Relaxed crystal structures

Ba16CuAl6NbSb8S40 (Cm), relaxed in HSEsol:
{"group": "Cm", "cell": {"a": 17.645, "b": 17.751, "c": 14.817, "beta": 125.83}, "sites": [["Ba", "4b", 0, 0.1178, 0], ["Ba", "4b", 0.007, 0.3759, 0.0011], ["Ba", "4b", 0.1213, 0.125, 0.4993], ["Ba", "4b", 0.1222, 0.3803, 0.5038], ["Ba", "4b", 0.1792, 0.1332, 0.8575], ["Ba", "4b", 0.1963, 0.3724, 0.8661], ["Ba", "4b", 0.2987, 0.1295, 0.3597], ["Ba", "4b", 0.3028, 0.3724, 0.3592], ["Cu", "2a", 0.7828, 0, 0.7832], ["Al", "2a", 0.1127, 0, 0.2755], ["Al", "2a", 0.609, 0, 0.2685], ["Al", "4b", 0.017, 0.2533, 0.5895], ["Al", "4b", 0.194, 0.2494, 0.0891], ["Nb", "2a", 0.2921, 0, 0.769], ["Sb", "2a", 0.398, 0, 0.2017], ["Sb", "2a", 0.4802, 0, 0.6784], ["Sb", "2a", 0.9007, 0, 0.1994], ["Sb", "2a", 0.9137, 0, 0.6982], ["Sb", "4b", 0.3742, 0.262, 0.6671], ["Sb", "4b", 0.4065, 0.2489, 0.1616], ["S", "2a", 0.0614, 0, 0.8836], ["S", "2a", 0.1345, 0, 0.673], ["S", "2a", 0.1653, 0, 0.1739], ["S", "2a", 0.2277, 0, 0.4548], ["S", "2a", 0.3514, 0, 0.953], ["S", "2a", 0.446, 0, 0.3911], ["S", "2a", 0.5711, 0, 0.8781], ["S", "2a", 0.6181, 0, 0.6728], ["S", "2a", 0.6614, 0, 0.1664], ["S", "2a", 0.7248, 0, 0.4474], ["S", "2a", 0.8542, 0, 0.9683], ["S", "2a", 0.9511, 0, 0.3949], ["S", "4b", 0.0126, 0.4022, 0.2299], ["S", "4b", 0.0167, 0.099, 0.2349], ["S", "4b", 0.079, 0.2516, 0.9096], ["S", "4b", 0.1407, 0.2505, 0.1899], ["S", "4b", 0.1692, 0.2521, 0.6869], ["S", "4b", 0.2382, 0.2554, 0.475], ["S", "4b", 0.2898, 0.1512, 0.1281], ["S", "4b", 0.2914, 0.3473, 0.1302], ["S", "4b", 0.3336, 0.399, 0.7292], ["S", "4b", 0.3362, 0.1065, 0.733], ["S", "4b", 0.3602, 0.2473, 0.9721], ["S", "4b", 0.4552, 0.2476, 0.4096], ["S", "4b", 0.4576, 0.1526, 0.6315], ["S", "4b", 0.4643, 0.3484, 0.6298]]}
